Relaxed structures: F-43m InP(110) on I4/mmm Ba2ZrS4(001)

5 cells of InP(110) on 5 of Ba2ZrS4(001), with [1-12] along [1-10]; the film is strained by +4.8% and −4.2% in the plane and −0.4% along its normal. The learned potential PET-MAD placed the film on the substrate, for up to three pairs of terminations. DFT then relaxed up to 6 Å on each side of the interface, with the rest of the substrate held and the rest of the film rigid, and the same atoms of each slab alone.

The interface (30 Ba, 55 In, 55 P, 60 S and 15 Zr atoms), relaxed in r2SCAN+rVV10:
215
Lattice="4.9585 4.9585 0 -14.8754 9.917 0 0 0 57.6" pbc="T T F"
S -4.964 4.953 6.607
S -0.006 4.953 6.607
S 4.952 4.953 6.607
S -9.923 9.911 6.607
S -4.964 9.911 6.607
Ba -2.472 2.478 7.042
Ba -7.431 7.436 7.042
Ba -2.472 7.436 7.042
Ba -12.389 12.395 7.042
Ba -7.431 12.395 7.042
Zr -4.955 4.956 9.145
Zr 0.003 4.956 9.145
Zr -14.872 9.915 9.145
Zr -9.914 9.915 9.145
Zr -4.955 9.915 9.145
S 0.006 2.477 9.181
S -2.478 4.956 9.18
S 2.48 4.956 9.18
S -9.911 7.435 9.181
S -4.952 7.435 9.181
S 0.006 7.435 9.181
S -12.395 9.915 9.18
S -7.437 9.915 9.18
S -2.478 9.915 9.18
S -9.911 12.393 9.181
Ba -2.479 2.479 11.416
Ba 2.479 2.479 11.416
Ba -7.438 7.438 11.416
Ba -2.479 7.438 11.416
Ba -7.438 12.396 11.416
S 0 0 11.759
S -4.959 4.958 11.759
S 0 4.958 11.759
S -9.917 9.917 11.759
S -4.959 9.917 11.759
S -2.479 2.479 14.483
S 2.479 2.479 14.483
S -7.438 7.438 14.483
S -2.479 7.438 14.483
S -7.438 12.396 14.483
Ba 0 0 14.826
Ba -4.959 4.958 14.826
Ba 0 4.958 14.826
Ba -9.917 9.917 14.826
Ba -4.959 9.917 14.826
Zr -2.479 2.479 17.062
S 0 2.479 17.062
Zr 2.479 2.479 17.062
S -7.438 4.959 17.062
S -2.479 4.958 17.062
S 2.479 4.958 17.062
S -9.917 7.438 17.062
Zr -7.438 7.438 17.062
S -4.959 7.438 17.062
Zr -2.479 7.438 17.062
S 0 7.438 17.062
S -12.396 9.917 17.062
S -7.438 9.917 17.062
S -9.917 12.396 17.062
Zr -7.438 12.396 17.062
Ba 0 0 19.298
Ba -4.959 4.958 19.298
Ba 0 4.958 19.298
Ba -9.917 9.917 19.298
Ba -4.959 9.917 19.298
S -2.479 2.479 19.641
S 2.479 2.479 19.641
S -7.438 7.438 19.641
S -2.479 7.438 19.641
S -7.438 12.396 19.641
S 0 0 22.364
S -4.959 4.958 22.364
S 0 4.958 22.364
S -9.917 9.917 22.364
S -4.959 9.917 22.364
Ba -2.479 2.479 22.708
Ba 2.479 2.479 22.708
Ba -7.438 7.438 22.708
Ba -2.479 7.438 22.708
Ba -7.438 12.396 22.708
S 0.033 2.486 24.731
Zr 0.047 0.054 24.892
S -2.488 4.94 24.904
Zr 0.015 4.944 24.925
S 0.018 7.395 24.867
S -12.353 9.872 24.889
Zr -9.911 9.957 24.919
S -9.915 12.445 24.916
Zr -4.963 4.906 25.006
S 2.522 4.986 24.976
S -2.52 9.846 25.023
S -7.449 9.907 24.951
Zr -4.985 9.904 24.967
S -4.955 7.422 25.069
S -9.853 7.457 25.114
Ba -2.377 2.466 27.07
Ba 2.503 2.701 27.196
Ba -2.344 7.144 27.212
Ba -7.317 7.2 27.248
Ba -7.465 12.466 27.181
S 0.239 0.407 27.443
S -0.039 4.671 27.392
S -5.002 4.63 27.489
S -9.983 10.473 27.584
S -5.269 10.044 27.717
P -4.566 7.218 29.914
P 2.956 5.008 29.953
P -8.437 8.171 30.027
P -12.577 8.946 30.046
P -0.891 6.225 30.094
In -6.105 9.236 30.125
In -10.244 9.92 30.095
In 0.417 0.683 30.164
In 1.419 6.816 30.732
In -2.417 8.042 30.849
P 0.702 2.587 32.004
In 3.008 3.627 32.126
In -0.869 4.633 32.116
In -4.784 5.841 32.058
P -10.122 11.64 32.058
In -8.742 6.932 32.18
P -6.046 10.77 32.16
In -7.8 12.651 32.2
P -3.218 3.78 32.267
P -7.103 4.952 32.4
In 0.597 1.256 34.217
P 3.245 5.167 34.198
P -0.683 6.164 34.211
P -4.619 7.231 34.231
In -6.246 9.246 34.21
In -10.293 10.239 34.206
In 1.624 7.174 34.315
In -2.292 8.188 34.318
P -8.59 8.303 34.305
P -12.601 9.205 34.256
P 0.808 2.765 36.318
P -3.159 3.757 36.318
In 3.119 3.758 36.318
In -0.848 4.75 36.318
In -4.815 5.741 36.318
In -8.782 6.733 36.318
P -2.167 9.707 36.318
P -6.134 10.699 36.318
P -10.101 11.691 36.318
In -7.79 12.683 36.318
In 0.64 1.279 38.39
In -3.327 2.27 38.39
P 3.287 5.245 38.39
P -0.68 6.236 38.39
P -4.646 7.228 38.39
P -8.613 8.22 38.39
In -2.336 8.221 38.39
P -12.58 9.211 38.39
In -6.302 9.212 38.39
In -10.269 10.204 38.39
P 0.808 2.765 40.462
P -3.159 3.757 40.462
In 3.119 3.758 40.462
In -0.848 4.75 40.462
In -4.815 5.741 40.462
In -8.782 6.733 40.462
P -2.167 9.707 40.462
P -6.134 10.699 40.462
P -10.101 11.691 40.462
In -7.79 12.683 40.462
In 0.64 1.279 42.533
In -3.327 2.27 42.533
P 3.287 5.245 42.534
P -0.68 6.236 42.534
P -4.646 7.228 42.534
P -8.613 8.22 42.534
In -2.336 8.221 42.533
P -12.58 9.211 42.534
In -6.302 9.212 42.533
In -10.269 10.204 42.533
P 0.808 2.765 44.605
P -3.159 3.757 44.605
In 3.119 3.758 44.605
In -0.848 4.75 44.605
In -4.815 5.741 44.605
In -8.782 6.733 44.605
P -2.167 9.707 44.605
P -6.134 10.699 44.605
P -10.101 11.691 44.605
In -7.79 12.683 44.605
In 0.65 1.255 46.639
In -3.317 2.247 46.639
In -2.326 8.197 46.639
In -6.292 9.188 46.639
In -10.259 10.18 46.639
P 3.291 5.212 46.699
P -0.676 6.204 46.699
P -4.643 7.196 46.699
P -8.609 8.188 46.699
P -12.576 9.179 46.699
P 0.809 2.756 48.724
P -3.158 3.748 48.724
P -2.166 9.698 48.724
P -6.133 10.69 48.724
P -10.1 11.681 48.724
In 3.114 3.746 48.824
In -0.853 4.737 48.824
In -4.82 5.729 48.824
In -8.787 6.721 48.824
In -7.795 12.671 48.824
In 0.598 0.855 50.352
In 1.589 6.805 50.352
In -2.378 7.797 50.352
In -6.344 8.788 50.352
In -10.311 9.78 50.352
P 3.274 5.079 51.027
P -0.693 6.071 51.027
P -4.66 7.063 51.027
P -8.627 8.055 51.027
P -12.594 9.046 51.027

The strained slab of F-43m InP(110) alone (55 In and 55 P atoms), relaxed in r2SCAN+rVV10:
110
Lattice="4.9585 4.9585 0 -14.8754 9.917 0 0 0 34.56" pbc="T T F"
P 3.269 5.07 6.704
P -0.697 6.062 6.704
P -4.664 7.054 6.704
P -8.631 8.045 6.704
P -12.598 9.037 6.704
In 0.593 0.855 7.377
In 1.585 6.806 7.377
In -2.382 7.797 7.377
In -6.349 8.789 7.377
In -10.316 9.78 7.377
In 3.119 3.754 8.903
In -0.847 4.746 8.903
In -4.814 5.738 8.903
In -8.781 6.729 8.903
In -7.79 12.679 8.903
P 0.808 2.76 9.015
P -3.159 3.751 9.015
P -2.168 9.701 9.015
P -6.135 10.693 9.015
P -10.101 11.685 9.015
P 3.289 5.21 11.041
P -0.678 6.202 11.041
P -4.645 7.193 11.041
P -8.612 8.185 11.041
P -12.579 9.176 11.041
In 0.65 1.254 11.095
In -3.316 2.246 11.095
In -2.325 8.196 11.095
In -6.292 9.188 11.095
In -10.259 10.18 11.095
P 0.811 2.761 13.137
P -3.156 3.753 13.137
In 3.121 3.754 13.137
In -0.845 4.745 13.137
In -4.812 5.737 13.137
In -8.779 6.729 13.137
P -2.164 9.703 13.137
P -6.131 10.695 13.137
P -10.098 11.686 13.137
In -7.787 12.679 13.137
In 0.642 1.274 15.209
In -3.325 2.266 15.209
P 3.29 5.24 15.209
P -0.677 6.232 15.209
P -4.644 7.224 15.209
P -8.61 8.215 15.209
In -2.333 8.216 15.209
P -12.577 9.207 15.209
In -6.3 9.208 15.209
In -10.267 10.2 15.209
P 0.811 2.761 17.281
P -3.156 3.753 17.281
In 3.121 3.754 17.281
In -0.845 4.745 17.281
In -4.812 5.737 17.281
In -8.779 6.729 17.281
P -2.164 9.703 17.281
P -6.131 10.695 17.281
P -10.098 11.686 17.281
In -7.787 12.679 17.281
In 0.642 1.274 19.353
In -3.325 2.266 19.353
P 3.29 5.24 19.353
P -0.677 6.232 19.353
P -4.644 7.224 19.353
P -8.61 8.215 19.353
In -2.333 8.216 19.353
P -12.577 9.207 19.353
In -6.3 9.208 19.353
In -10.267 10.2 19.353
P 0.811 2.761 21.425
P -3.156 3.753 21.425
In 3.121 3.754 21.425
In -0.845 4.745 21.425
In -4.812 5.737 21.425
In -8.779 6.729 21.425
P -2.164 9.703 21.425
P -6.131 10.695 21.425
P -10.098 11.686 21.425
In -7.787 12.679 21.425
In 0.652 1.251 23.459
In -3.315 2.242 23.459
P 3.294 5.208 23.519
P -0.673 6.2 23.519
P -4.64 7.192 23.519
P -8.607 8.183 23.519
In -2.323 8.193 23.459
P -12.574 9.175 23.519
In -6.29 9.184 23.459
In -10.256 10.176 23.459
P 0.812 2.752 25.543
P -3.155 3.743 25.543
P -2.163 9.694 25.543
P -6.13 10.685 25.543
P -10.097 11.677 25.543
In 3.116 3.741 25.644
In -0.85 4.733 25.644
In -4.817 5.725 25.644
In -8.784 6.716 25.644
In -7.792 12.667 25.644
In 0.6 0.851 27.172
In 1.592 6.801 27.172
In -2.375 7.793 27.172
In -6.342 8.784 27.172
In -10.308 9.776 27.172
P 3.276 5.075 27.846
P -0.691 6.067 27.846
P -4.657 7.059 27.846
P -8.624 8.05 27.846
P -12.591 9.042 27.846
